Relaxed structures from a DFT study of these cases:
- a 2-atom Ti cluster on bare β-Mo2N(001)
- a single Ti adatom on bare β-Mo2N(001)
- a 3-atom Ti cluster on bare β-Mo2N(001)
- a 4-atom Ti cluster on bare β-Mo2N(001)
- a 5-atom Ti cluster on bare β-Mo2N(001)
- a 6-atom Ti cluster on bare β-Mo2N(001)

They can include metastable forms and reference structures, such as a clean host or a free molecule. Learned potentials proposed many of the starting structures, and made any amorphous part.

A slab (Mo64N32Ti3), relaxed in PBEsol with the first 48 atoms held:
99
Lattice="12.0144 0 0 0 12.0144 0 0 0 24.9" pbc="T T F"
Mo 3.004 0 2
Mo 9.011 0 2
Mo 0 3.004 2
Mo 6.007 3.004 2
Mo 3.004 6.007 2
Mo 9.011 6.007 2
Mo 0 9.011 2
Mo 6.007 9.011 2
N 4.505 1.502 2.11
N 10.513 1.502 2.11
N 1.502 4.505 2.11
N 7.509 4.505 2.11
N 4.505 7.509 2.11
N 10.513 7.509 2.11
N 1.502 10.513 2.11
N 7.509 10.513 2.11
Mo 0 0 2.221
Mo 6.007 0 2.221
Mo 3.004 3.004 2.221
Mo 9.011 3.004 2.221
Mo 0 6.007 2.221
Mo 6.007 6.007 2.221
Mo 3.004 9.011 2.221
Mo 9.011 9.011 2.221
Mo 1.502 1.502 3.975
Mo 7.509 1.502 3.975
Mo 4.505 4.505 3.975
Mo 10.513 4.505 3.975
Mo 1.502 7.509 3.975
Mo 7.509 7.509 3.975
Mo 4.505 10.513 3.975
Mo 10.513 10.513 3.975
N 3.004 0 4.085
N 9.011 0 4.085
N 0 3.004 4.085
N 6.007 3.004 4.085
N 3.004 6.007 4.085
N 9.011 6.007 4.085
N 0 9.011 4.085
N 6.007 9.011 4.085
Mo 4.505 1.502 4.196
Mo 10.513 1.502 4.196
Mo 1.502 4.505 4.196
Mo 7.509 4.505 4.196
Mo 4.505 7.509 4.196
Mo 10.513 7.509 4.196
Mo 1.502 10.513 4.196
Mo 7.509 10.513 4.196
N 1.5 1.507 6.055
N 7.511 1.503 6.061
Mo 8.99 3.031 6.056
N 4.504 4.503 6.058
N 10.518 4.505 6.054
N 1.501 7.507 6.058
N 7.507 7.517 6.056
N 4.514 10.511 6.056
N 10.514 10.515 6.061
Mo 0.026 11.996 6.065
Mo 6.015 0 6.166
Mo 3.005 2.987 6.161
Mo 5.993 6.021 6.15
Mo 11.998 6.009 6.161
Mo 3.018 8.996 6.15
Mo 9.011 9.019 6.166
Mo 8.932 11.936 6.241
Mo 6.004 2.988 6.259
Mo 0.07 3.073 6.273
Mo 3.023 6.026 6.265
Mo 9.01 6.022 6.257
Mo 6 9.004 6.275
Mo 12.001 9.009 6.26
Mo 3.018 12.012 6.258
Mo 4.521 1.499 7.962
Mo 10.496 1.491 7.963
Mo 1.513 4.515 8.017
Mo 4.545 4.503 8.031
Mo 7.462 4.537 7.954
Mo 1.5 7.547 8.031
Mo 4.499 7.502 7.956
Mo 7.529 7.476 8.028
Mo 10.51 7.527 7.961
Mo 1.535 10.463 7.952
Mo 4.474 10.531 8.029
Mo 7.513 10.516 7.965
Mo 7.458 1.429 8.068
Mo 1.54 1.563 8.09
N 8.927 3.072 8.118
Mo 10.573 4.549 8.089
Mo 10.441 10.466 8.068
N 0.074 11.927 8.133
N 3.087 3.018 8.311
N 5.986 6.042 8.322
N 0.015 6.092 8.312
N 3.04 8.987 8.323
N 8.975 8.989 8.348
N 5.984 11.977 8.35
Ti 0.09 3.099 9.71
Ti 11.57 0.443 9.934
Ti 9.435 2.596 9.934

A slab (Mo64N32Ti3), relaxed in PBEsol with the first 48 atoms held:
99
Lattice="12.0144 0 0 0 12.0144 0 0 0 24.9" pbc="T T F"
Mo 3.004 0 2
Mo 9.011 0 2
Mo 0 3.004 2
Mo 6.007 3.004 2
Mo 3.004 6.007 2
Mo 9.011 6.007 2
Mo 0 9.011 2
Mo 6.007 9.011 2
N 4.505 1.502 2.11
N 10.513 1.502 2.11
N 1.502 4.505 2.11
N 7.509 4.505 2.11
N 4.505 7.509 2.11
N 10.513 7.509 2.11
N 1.502 10.513 2.11
N 7.509 10.513 2.11
Mo 0 0 2.221
Mo 6.007 0 2.221
Mo 3.004 3.004 2.221
Mo 9.011 3.004 2.221
Mo 0 6.007 2.221
Mo 6.007 6.007 2.221
Mo 3.004 9.011 2.221
Mo 9.011 9.011 2.221
Mo 1.502 1.502 3.975
Mo 7.509 1.502 3.975
Mo 4.505 4.505 3.975
Mo 10.513 4.505 3.975
Mo 1.502 7.509 3.975
Mo 7.509 7.509 3.975
Mo 4.505 10.513 3.975
Mo 10.513 10.513 3.975
N 3.004 0 4.085
N 9.011 0 4.085
N 0 3.004 4.085
N 6.007 3.004 4.085
N 3.004 6.007 4.085
N 9.011 6.007 4.085
N 0 9.011 4.085
N 6.007 9.011 4.085
Mo 4.505 1.502 4.196
Mo 10.513 1.502 4.196
Mo 1.502 4.505 4.196
Mo 7.509 4.505 4.196
Mo 4.505 7.509 4.196
Mo 10.513 7.509 4.196
Mo 1.502 10.513 4.196
Mo 7.509 10.513 4.196
N 1.501 1.502 6.061
N 7.511 1.499 6.053
Mo 8.988 3.021 6.057
N 4.497 4.509 6.055
N 10.513 4.505 6.061
Mo 5.996 6.019 6.146
N 1.506 7.501 6.055
N 7.512 7.51 6.058
Mo 3.015 8.999 6.146
N 4.507 10.515 6.058
N 10.51 10.514 6.053
Mo 0.017 11.992 6.056
Mo 6.006 0.018 6.159
Mo 2.998 3.002 6.165
Mo 0.079 3.082 6.242
Mo 12.013 6.002 6.165
Mo 9.029 9.01 6.159
Mo 3.009 0.016 6.261
Mo 5.991 3.008 6.26
Mo 3.009 6.013 6.276
Mo 9.027 6.012 6.261
Mo 0.005 8.995 6.26
Mo 5.992 8.995 6.267
Mo 8.947 11.95 6.273
Mo 7.478 4.553 7.948
Mo 4.514 7.517 7.948
Mo 1.549 10.481 7.948
Mo 4.487 1.504 7.959
Mo 10.527 1.516 7.964
Mo 1.497 4.5 7.957
Mo 4.536 4.483 8.026
Mo 1.479 7.539 8.026
Mo 7.512 7.472 8.028
Mo 10.514 7.491 7.959
Mo 4.468 10.515 8.029
Mo 7.498 10.502 8.011
Mo 7.465 1.441 8.086
Mo 1.55 1.573 8.066
N 8.939 3.09 8.122
Mo 10.584 4.554 8.066
Mo 10.452 10.468 8.085
N 0.086 11.943 8.121
N 5.972 6.029 8.321
N 8.998 8.926 8.312
N 3.026 8.975 8.321
N 5.923 12.001 8.312
N 3.026 3.038 8.352
N 0.034 6.029 8.351
Ti 8.903 11.906 9.703
Ti 11.565 0.415 9.931
Ti 9.426 2.552 9.931

A slab (Mo64N32Ti3, net moment 0.8 μB), relaxed in r2SCAN+rVV10 with the first 48 atoms held:
99
Lattice="12.0144 0 0 0 12.0144 0 0 0 24.9" pbc="T T F"
Mo 3.004 0 2
Mo 9.011 0 2
Mo 0 3.004 2
Mo 6.007 3.004 2
Mo 3.004 6.007 2
Mo 9.011 6.007 2
Mo 0 9.011 2
Mo 6.007 9.011 2
N 4.505 1.502 2.11
N 10.513 1.502 2.11
N 1.502 4.505 2.11
N 7.509 4.505 2.11
N 4.505 7.509 2.11
N 10.513 7.509 2.11
N 1.502 10.513 2.11
N 7.509 10.513 2.11
Mo 0 0 2.221
Mo 6.007 0 2.221
Mo 3.004 3.004 2.221
Mo 9.011 3.004 2.221
Mo 0 6.007 2.221
Mo 6.007 6.007 2.221
Mo 3.004 9.011 2.221
Mo 9.011 9.011 2.221
Mo 1.502 1.502 3.975
Mo 7.509 1.502 3.975
Mo 4.505 4.505 3.975
Mo 10.513 4.505 3.975
Mo 1.502 7.509 3.975
Mo 7.509 7.509 3.975
Mo 4.505 10.513 3.975
Mo 10.513 10.513 3.975
N 3.004 0 4.085
N 9.011 0 4.085
N 0 3.004 4.085
N 6.007 3.004 4.085
N 3.004 6.007 4.085
N 9.011 6.007 4.085
N 0 9.011 4.085
N 6.007 9.011 4.085
Mo 4.505 1.502 4.196
Mo 10.513 1.502 4.196
Mo 1.502 4.505 4.196
Mo 7.509 4.505 4.196
Mo 4.505 7.509 4.196
Mo 10.513 7.509 4.196
Mo 1.502 10.513 4.196
Mo 7.509 10.513 4.196
Mo 8.977 3.024 6.033
Mo 0.021 11.981 6.032
N 1.494 1.495 6.077
N 7.508 1.497 6.066
N 4.491 4.505 6.067
N 10.506 4.497 6.077
N 1.502 7.494 6.067
N 7.51 7.513 6.07
N 4.509 10.514 6.07
N 10.508 10.511 6.066
Mo 6.008 0.025 6.183
Mo 2.994 3.003 6.18
Mo 0 5.997 6.18
Mo 5.991 6.023 6.15
Mo 3.019 8.994 6.15
Mo 9.036 9.012 6.183
Mo 3.005 0.013 6.29
Mo 5.99 3.01 6.291
Mo 0.089 3.092 6.276
Mo 3.021 6.025 6.311
Mo 9.023 6.008 6.29
Mo 0.007 8.994 6.291
Mo 5.966 8.97 6.296
Mo 8.939 11.943 6.304
Mo 4.487 1.499 7.977
Mo 10.523 1.512 7.998
Mo 1.496 4.5 7.978
Mo 7.486 4.552 7.984
Mo 4.516 7.52 7.98
Mo 10.51 7.49 7.976
Mo 1.548 10.491 7.984
Mo 7.502 10.506 8.031
Mo 7.467 1.427 8.12
Mo 1.567 1.601 8.105
N 8.939 3.084 8.107
Mo 4.553 4.474 8.051
Mo 10.611 4.57 8.105
Mo 7.516 7.463 8.054
Mo 1.471 7.556 8.051
Mo 4.459 10.521 8.054
Mo 10.438 10.47 8.12
N 0.08 11.943 8.106
N 3.039 3.051 8.403
N 0.048 6.043 8.402
N 5.971 6.031 8.356
N 8.993 8.917 8.363
N 3.027 8.975 8.356
N 5.914 11.997 8.363
Ti 8.915 11.919 9.745
Ti 11.655 0.464 9.949
Ti 9.478 2.643 9.949

A slab (Mo64N32Ti3, net moment 1.1 μB), relaxed in RPBE with the first 48 atoms held:
99
Lattice="12.0144 0 0 0 12.0144 0 0 0 24.9" pbc="T T F"
Mo 3.004 0 2
Mo 9.011 0 2
Mo 0 3.004 2
Mo 6.007 3.004 2
Mo 3.004 6.007 2
Mo 9.011 6.007 2
Mo 0 9.011 2
Mo 6.007 9.011 2
N 4.505 1.502 2.11
N 10.513 1.502 2.11
N 1.502 4.505 2.11
N 7.509 4.505 2.11
N 4.505 7.509 2.11
N 10.513 7.509 2.11
N 1.502 10.513 2.11
N 7.509 10.513 2.11
Mo 0 0 2.221
Mo 6.007 0 2.221
Mo 3.004 3.004 2.221
Mo 9.011 3.004 2.221
Mo 0 6.007 2.221
Mo 6.007 6.007 2.221
Mo 3.004 9.011 2.221
Mo 9.011 9.011 2.221
Mo 1.502 1.502 3.975
Mo 7.509 1.502 3.975
Mo 4.505 4.505 3.975
Mo 10.513 4.505 3.975
Mo 1.502 7.509 3.975
Mo 7.509 7.509 3.975
Mo 4.505 10.513 3.975
Mo 10.513 10.513 3.975
N 3.004 0 4.085
N 9.011 0 4.085
N 0 3.004 4.085
N 6.007 3.004 4.085
N 3.004 6.007 4.085
N 9.011 6.007 4.085
N 0 9.011 4.085
N 6.007 9.011 4.085
Mo 4.505 1.502 4.196
Mo 10.513 1.502 4.196
Mo 1.502 4.505 4.196
Mo 7.509 4.505 4.196
Mo 4.505 7.509 4.196
Mo 10.513 7.509 4.196
Mo 1.502 10.513 4.196
Mo 7.509 10.513 4.196
N 1.499 1.498 6.127
N 7.509 1.5 6.116
N 4.497 4.507 6.123
N 10.509 4.502 6.127
N 1.504 7.5 6.123
N 7.513 7.512 6.127
N 4.508 10.517 6.127
N 10.51 10.512 6.116
Mo 8.989 3.016 6.152
Mo 6 6.015 6.236
Mo 3.011 9.004 6.236
Mo 0.013 11.993 6.151
Mo 3.01 0.014 6.347
Mo 6.009 0.022 6.254
Mo 2.998 3 6.25
Mo 5.991 3.009 6.347
Mo 0.071 3.075 6.323
Mo 9.025 6.014 6.347
Mo 12.011 6.001 6.25
Mo 0.005 8.995 6.347
Mo 5.991 8.995 6.346
Mo 9.033 9.012 6.254
Mo 3.008 6.012 6.359
Mo 8.953 11.956 6.351
Mo 4.492 1.505 8.079
Mo 10.52 1.508 8.105
Mo 1.493 4.497 8.071
Mo 4.536 4.487 8.13
Mo 7.472 4.556 8.068
Mo 1.483 7.54 8.13
Mo 4.514 7.518 8.063
Mo 7.507 7.474 8.134
Mo 10.515 7.495 8.079
Mo 1.552 10.476 8.068
Mo 4.471 10.511 8.135
Mo 7.508 10.511 8.136
Mo 7.484 1.432 8.196
Mo 1.555 1.579 8.172
Mo 10.589 4.559 8.172
Mo 10.443 10.488 8.196
N 8.934 3.091 8.27
N 0.087 11.938 8.268
N 3.028 3.043 8.508
N 0.039 6.032 8.508
N 5.968 6.034 8.49
N 8.996 8.927 8.47
N 3.03 8.972 8.489
N 5.923 12 8.47
Ti 8.891 11.893 9.943
Ti 11.589 0.437 10.116
Ti 9.451 2.577 10.116

A slab (Mo64N32Ti4), relaxed in PBEsol with the first 48 atoms held:
100
Lattice="12.0144 0 0 0 12.0144 0 0 0 24.9" pbc="T T F"
Mo 3.004 0 2
Mo 9.011 0 2
Mo 0 3.004 2
Mo 6.007 3.004 2
Mo 3.004 6.007 2
Mo 9.011 6.007 2
Mo 0 9.011 2
Mo 6.007 9.011 2
N 4.505 1.502 2.11
N 10.513 1.502 2.11
N 1.502 4.505 2.11
N 7.509 4.505 2.11
N 4.505 7.509 2.11
N 10.513 7.509 2.11
N 1.502 10.513 2.11
N 7.509 10.513 2.11
Mo 0 0 2.221
Mo 6.007 0 2.221
Mo 3.004 3.004 2.221
Mo 9.011 3.004 2.221
Mo 0 6.007 2.221
Mo 6.007 6.007 2.221
Mo 3.004 9.011 2.221
Mo 9.011 9.011 2.221
Mo 1.502 1.502 3.975
Mo 7.509 1.502 3.975
Mo 4.505 4.505 3.975
Mo 10.513 4.505 3.975
Mo 1.502 7.509 3.975
Mo 7.509 7.509 3.975
Mo 4.505 10.513 3.975
Mo 10.513 10.513 3.975
N 3.004 0 4.085
N 9.011 0 4.085
N 0 3.004 4.085
N 6.007 3.004 4.085
N 3.004 6.007 4.085
N 9.011 6.007 4.085
N 0 9.011 4.085
N 6.007 9.011 4.085
Mo 4.505 1.502 4.196
Mo 10.513 1.502 4.196
Mo 1.502 4.505 4.196
Mo 7.509 4.505 4.196
Mo 4.505 7.509 4.196
Mo 10.513 7.509 4.196
Mo 1.502 10.513 4.196
Mo 7.509 10.513 4.196
Mo 11.968 0.046 5.943
Mo 3.05 8.964 5.943
N 1.506 1.503 6.066
N 7.503 1.502 6.052
Mo 8.988 3.027 6.133
N 4.506 4.499 6.052
N 10.512 4.512 6.052
Mo 6.03 5.984 6.133
N 1.498 7.508 6.066
N 7.515 7.508 6.052
N 4.507 10.517 6.066
N 10.511 10.509 6.066
Mo 3.088 0.085 6.242
Mo 2.999 2.993 6.174
Mo 0.004 6.018 6.174
Mo 11.93 8.926 6.242
Mo 9.022 9.015 6.174
Mo 5.996 12.01 6.174
Mo 0.034 3.03 6.258
Mo 6.022 3.018 6.269
Mo 2.97 5.981 6.258
Mo 8.996 5.992 6.268
Mo 6.034 9.044 6.258
Mo 8.984 11.981 6.258
N 11.97 0.045 7.949
N 3.048 8.966 7.949
Mo 4.474 1.471 8.027
Mo 7.54 1.499 8.022
Mo 10.472 1.543 7.964
Mo 1.502 4.506 7.973
Mo 4.503 4.536 8.022
Mo 7.509 4.505 7.956
Mo 10.515 4.474 8.022
Mo 4.546 7.468 7.964
Mo 7.478 7.512 8.022
Mo 10.544 7.54 8.026
Mo 1.502 10.513 7.976
Mo 7.509 10.513 7.973
Mo 1.593 1.528 8.111
Mo 1.41 7.482 8.11
Mo 10.486 10.421 8.11
Mo 4.532 10.604 8.11
N 6.068 0.035 8.336
N 8.979 3.035 8.314
N 3.038 3.064 8.336
N 11.98 5.946 8.336
N 6.039 5.976 8.314
N 8.95 8.976 8.336
Ti 11.911 0.104 9.86
Ti 3.107 8.907 9.86
Ti 0.422 9.433 9.902
Ti 2.582 11.593 9.902

A slab (Mo64N32Ti4, net moment 3.5 μB), relaxed in PBEsol with the first 48 atoms held:
100
Lattice="12.0144 0 0 0 12.0144 0 0 0 24.9" pbc="T T F"
Mo 3.004 0 2
Mo 9.011 0 2
Mo 0 3.004 2
Mo 6.007 3.004 2
Mo 3.004 6.007 2
Mo 9.011 6.007 2
Mo 0 9.011 2
Mo 6.007 9.011 2
N 4.505 1.502 2.11
N 10.513 1.502 2.11
N 1.502 4.505 2.11
N 7.509 4.505 2.11
N 4.505 7.509 2.11
N 10.513 7.509 2.11
N 1.502 10.513 2.11
N 7.509 10.513 2.11
Mo 0 0 2.221
Mo 6.007 0 2.221
Mo 3.004 3.004 2.221
Mo 9.011 3.004 2.221
Mo 0 6.007 2.221
Mo 6.007 6.007 2.221
Mo 3.004 9.011 2.221
Mo 9.011 9.011 2.221
Mo 1.502 1.502 3.975
Mo 7.509 1.502 3.975
Mo 4.505 4.505 3.975
Mo 10.513 4.505 3.975
Mo 1.502 7.509 3.975
Mo 7.509 7.509 3.975
Mo 4.505 10.513 3.975
Mo 10.513 10.513 3.975
N 3.004 0 4.085
N 9.011 0 4.085
N 0 3.004 4.085
N 6.007 3.004 4.085
N 3.004 6.007 4.085
N 9.011 6.007 4.085
N 0 9.011 4.085
N 6.007 9.011 4.085
Mo 4.505 1.502 4.196
Mo 10.513 1.502 4.196
Mo 1.502 4.505 4.196
Mo 7.509 4.505 4.196
Mo 4.505 7.509 4.196
Mo 10.513 7.509 4.196
Mo 1.502 10.513 4.196
Mo 7.509 10.513 4.196
N 1.499 1.501 6.06
N 7.51 1.497 6.055
Mo 8.984 3.023 6.073
N 4.499 4.506 6.057
N 10.513 4.503 6.06
N 1.503 7.502 6.058
N 7.512 7.51 6.058
N 4.507 10.514 6.059
N 10.509 10.515 6.058
Mo 0.015 11.991 6.093
Mo 6.004 0.018 6.165
Mo 2.998 3.003 6.166
Mo 0.074 3.077 6.241
Mo -0.001 6.002 6.168
Mo 5.995 6.02 6.151
Mo 3.019 8.996 6.151
Mo 9.031 9.009 6.164
Mo 3.002 0.009 6.263
Mo 5.998 3.002 6.262
Mo 3.013 6.014 6.275
Mo 9.025 6.008 6.262
Mo 0.002 9.004 6.264
Mo 5.988 8.989 6.264
Mo 8.937 11.94 6.271
Mo 10.503 1.505 7.939
Mo 4.488 1.501 7.962
Mo 1.501 4.502 7.96
Mo 4.54 4.486 8.03
Mo 7.488 4.538 7.956
Mo 1.486 7.541 8.031
Mo 4.513 7.513 7.956
Mo 7.514 7.471 8.032
Mo 10.514 7.497 7.962
Mo 1.543 10.486 7.953
Mo 4.472 10.515 8.033
Mo 7.488 10.488 7.996
Mo 7.471 1.436 8.088
Mo 1.545 1.574 8.06
N 8.96 3.077 8.136
Mo 10.589 4.558 8.059
Mo 10.447 10.492 8.091
N 0.083 11.948 8.171
N 3.025 3.038 8.345
N 0.038 6.032 8.349
N 5.98 6.026 8.319
N 8.998 8.941 8.316
N 3.028 8.98 8.322
N 5.935 11.998 8.32
Ti 8.889 11.911 9.829
Ti 11.51 0.492 10.012
Ti 9.393 2.534 10.018
Ti 9.829 0.86 12.094

A slab (Mo64N32Ti4), relaxed in PBEsol with the first 48 atoms held:
100
Lattice="12.0144 0 0 0 12.0144 0 0 0 24.9" pbc="T T F"
Mo 3.004 0 2
Mo 9.011 0 2
Mo 0 3.004 2
Mo 6.007 3.004 2
Mo 3.004 6.007 2
Mo 9.011 6.007 2
Mo 0 9.011 2
Mo 6.007 9.011 2
N 4.505 1.502 2.11
N 10.513 1.502 2.11
N 1.502 4.505 2.11
N 7.509 4.505 2.11
N 4.505 7.509 2.11
N 10.513 7.509 2.11
N 1.502 10.513 2.11
N 7.509 10.513 2.11
Mo 0 0 2.221
Mo 6.007 0 2.221
Mo 3.004 3.004 2.221
Mo 9.011 3.004 2.221
Mo 0 6.007 2.221
Mo 6.007 6.007 2.221
Mo 3.004 9.011 2.221
Mo 9.011 9.011 2.221
Mo 1.502 1.502 3.975
Mo 7.509 1.502 3.975
Mo 4.505 4.505 3.975
Mo 10.513 4.505 3.975
Mo 1.502 7.509 3.975
Mo 7.509 7.509 3.975
Mo 4.505 10.513 3.975
Mo 10.513 10.513 3.975
N 3.004 0 4.085
N 9.011 0 4.085
N 0 3.004 4.085
N 6.007 3.004 4.085
N 3.004 6.007 4.085
N 9.011 6.007 4.085
N 0 9.011 4.085
N 6.007 9.011 4.085
Mo 4.505 1.502 4.196
Mo 10.513 1.502 4.196
Mo 1.502 4.505 4.196
Mo 7.509 4.505 4.196
Mo 4.505 7.509 4.196
Mo 10.513 7.509 4.196
Mo 1.502 10.513 4.196
Mo 7.509 10.513 4.196
N 10.509 4.51 6.048
N 1.497 7.513 6.048
N 7.514 7.506 6.048
N 10.516 10.508 6.048
Mo 5.992 0.015 6.141
N 1.503 1.496 6.052
N 7.508 1.508 6.052
Mo 3.017 2.99 6.141
N 4.512 4.505 6.052
Mo 0.025 5.983 6.073
Mo 8.987 9.035 6.076
N 4.499 10.514 6.052
Mo 9.025 3.01 6.158
Mo 6.013 6.022 6.158
Mo 2.998 8.997 6.158
Mo 12 12.009 6.158
Mo 3.023 0.02 6.266
Mo 9.014 0.014 6.254
Mo 5.988 2.985 6.266
Mo 12.01 2.989 6.254
Mo 8.929 5.925 6.254
Mo 3.019 6.012 6.254
Mo 5.993 9.007 6.254
Mo 0.082 9.093 6.254
Mo 10.514 7.508 7.939
Mo 1.484 1.55 8.02
Mo 4.505 1.502 7.95
Mo 7.527 1.454 8.02
Mo 10.512 1.501 7.961
Mo 1.545 4.462 7.956
Mo 4.458 4.524 8.02
Mo 7.494 4.49 8.003
Mo 4.506 7.509 7.961
Mo 1.517 10.528 8.003
Mo 4.553 10.495 8.02
Mo 7.465 10.557 7.954
Mo 10.452 4.458 8.08
Mo 7.464 7.449 8.079
Mo 1.549 7.57 8.079
Mo 10.573 10.558 8.08
N 0.091 5.916 8.153
N 8.918 9.104 8.16
N 5.976 0.032 8.323
N 0.025 0.077 8.318
N 8.986 2.926 8.319
N 3.035 2.973 8.322
N 5.93 5.983 8.318
N 3.082 9.036 8.319
Ti 8.882 5.875 9.676
Ti 0.132 9.14 9.676
Ti 11.534 6.488 9.972
Ti 9.5 8.522 9.973

A slab (Mo64N32Ti4, net moment 3.7 μB), relaxed in PBEsol with the first 48 atoms held:
100
Lattice="12.0144 0 0 0 12.0144 0 0 0 24.9" pbc="T T F"
Mo 3.004 0 2
Mo 9.011 0 2
Mo 0 3.004 2
Mo 6.007 3.004 2
Mo 3.004 6.007 2
Mo 9.011 6.007 2
Mo 0 9.011 2
Mo 6.007 9.011 2
N 4.505 1.502 2.11
N 10.513 1.502 2.11
N 1.502 4.505 2.11
N 7.509 4.505 2.11
N 4.505 7.509 2.11
N 10.513 7.509 2.11
N 1.502 10.513 2.11
N 7.509 10.513 2.11
Mo 0 0 2.221
Mo 6.007 0 2.221
Mo 3.004 3.004 2.221
Mo 9.011 3.004 2.221
Mo 0 6.007 2.221
Mo 6.007 6.007 2.221
Mo 3.004 9.011 2.221
Mo 9.011 9.011 2.221
Mo 1.502 1.502 3.975
Mo 7.509 1.502 3.975
Mo 4.505 4.505 3.975
Mo 10.513 4.505 3.975
Mo 1.502 7.509 3.975
Mo 7.509 7.509 3.975
Mo 4.505 10.513 3.975
Mo 10.513 10.513 3.975
N 3.004 0 4.085
N 9.011 0 4.085
N 0 3.004 4.085
N 6.007 3.004 4.085
N 3.004 6.007 4.085
N 9.011 6.007 4.085
N 0 9.011 4.085
N 6.007 9.011 4.085
Mo 4.505 1.502 4.196
Mo 10.513 1.502 4.196
Mo 1.502 4.505 4.196
Mo 7.509 4.505 4.196
Mo 4.505 7.509 4.196
Mo 10.513 7.509 4.196
Mo 1.502 10.513 4.196
Mo 7.509 10.513 4.196
Mo 11.995 0.013 6.077
N 1.502 1.5 6.061
N 7.501 1.504 6.057
Mo 9 3.015 6.147
N 4.507 4.498 6.058
N 10.515 4.507 6.059
Mo 6.018 5.996 6.147
N 1.499 7.511 6.056
N 7.509 7.511 6.058
Mo 3.015 8.992 6.084
N 4.503 10.513 6.06
N 10.513 10.51 6.055
Mo 3.075 0.072 6.241
Mo 3.001 3 6.167
Mo 0.02 6.005 6.162
Mo 9.007 9.031 6.162
Mo 6.003 12.012 6.166
Mo 9 0.001 6.265
Mo 0.015 3.005 6.264
Mo 6.015 3.011 6.276
Mo 3.005 5.997 6.266
Mo 8.993 5.989 6.265
Mo 11.942 8.94 6.271
Mo 6.007 9.024 6.264
Mo 10.489 1.536 7.946
Mo 7.516 4.512 7.948
Mo 4.541 7.485 7.946
Mo 1.496 10.512 7.938
Mo 4.502 1.498 7.953
Mo 7.543 1.484 8.028
Mo 1.502 4.492 7.96
Mo 4.488 4.539 8.028
Mo 10.518 4.47 8.03
Mo 7.474 7.513 8.029
Mo 10.489 7.485 7.991
Mo 7.492 10.512 7.96
N 11.956 0.078 8.146
Mo 1.577 1.553 8.057
Mo 1.435 7.482 8.086
Mo 10.479 10.447 8.085
Mo 4.552 10.587 8.057
N 3.084 8.949 8.157
N 6.029 0.035 8.347
N 3.039 3.027 8.349
N 8.982 3.025 8.321
N 12.002 5.938 8.318
N 6.03 5.979 8.32
N 8.94 8.998 8.319
Ti 11.886 8.89 9.821
Ti 2.5 9.457 10.016
Ti 0.413 11.523 10.016
Ti 0.809 9.837 12.078

A slab (Mo64N32Ti4), relaxed in PBEsol with the first 48 atoms held:
100
Lattice="12.0144 0 0 0 12.0144 0 0 0 24.9" pbc="T T F"
Mo 3.004 0 2
Mo 9.011 0 2
Mo 0 3.004 2
Mo 6.007 3.004 2
Mo 3.004 6.007 2
Mo 9.011 6.007 2
Mo 0 9.011 2
Mo 6.007 9.011 2
N 4.505 1.502 2.11
N 10.513 1.502 2.11
N 1.502 4.505 2.11
N 7.509 4.505 2.11
N 4.505 7.509 2.11
N 10.513 7.509 2.11
N 1.502 10.513 2.11
N 7.509 10.513 2.11
Mo 0 0 2.221
Mo 6.007 0 2.221
Mo 3.004 3.004 2.221
Mo 9.011 3.004 2.221
Mo 0 6.007 2.221
Mo 6.007 6.007 2.221
Mo 3.004 9.011 2.221
Mo 9.011 9.011 2.221
Mo 1.502 1.502 3.975
Mo 7.509 1.502 3.975
Mo 4.505 4.505 3.975
Mo 10.513 4.505 3.975
Mo 1.502 7.509 3.975
Mo 7.509 7.509 3.975
Mo 4.505 10.513 3.975
Mo 10.513 10.513 3.975
N 3.004 0 4.085
N 9.011 0 4.085
N 0 3.004 4.085
N 6.007 3.004 4.085
N 3.004 6.007 4.085
N 9.011 6.007 4.085
N 0 9.011 4.085
N 6.007 9.011 4.085
Mo 4.505 1.502 4.196
Mo 10.513 1.502 4.196
Mo 1.502 4.505 4.196
Mo 7.509 4.505 4.196
Mo 4.505 7.509 4.196
Mo 10.513 7.509 4.196
Mo 1.502 10.513 4.196
Mo 7.509 10.513 4.196
Mo 3.056 2.952 5.949
N 7.515 1.505 6.045
N 7.5 7.51 6.043
N 4.505 10.507 6.042
N 10.512 10.518 6.046
N 1.488 1.511 6.055
Mo 9.018 2.998 6.146
N 4.494 4.513 6.053
N 10.531 4.522 6.073
Mo 5.99 6.003 6.147
N 1.484 7.492 6.083
Mo 3.002 9.005 6.143
Mo 8.974 9.042 6.116
Mo 6.037 11.987 6.1
Mo 0.009 0.008 6.151
Mo 6.022 3.032 6.239
Mo 2.971 11.984 6.242
Mo 11.944 2.943 6.279
Mo 8.975 5.967 6.253
Mo 11.977 6.049 6.308
Mo 3.068 6.091 6.287
Mo 0.043 9.047 6.252
Mo 6.027 9.037 6.256
Mo 8.982 11.993 6.26
Mo 10.468 7.553 7.849
N 3.05 2.967 7.949
Mo 1.547 4.456 7.948
Mo 7.478 4.492 7.948
Mo 1.514 10.538 7.948
Mo 7.507 10.512 7.942
Mo 4.525 1.471 7.972
Mo 7.429 1.496 8.011
Mo 10.49 1.474 8.027
Mo 4.499 7.495 8.014
Mo 7.532 7.518 8.012
Mo 10.498 10.488 8.012
Mo 4.511 10.574 8.007
Mo 1.438 1.415 8.088
Mo 10.342 4.375 8.077
Mo 4.597 4.567 8.096
Mo 1.619 7.677 8.12
N 8.87 2.922 8.327
N 6.077 6.05 8.312
N 8.976 9.042 8.304
N 3.087 9.137 8.313
N 11.98 11.927 8.322
N 6.026 11.986 8.303
Ti 0.074 3.133 9.501
Ti 11.897 6.094 9.488
Ti 2.781 5.906 9.73
Ti 3.203 2.859 9.839
N 1.379 7.037 10.094
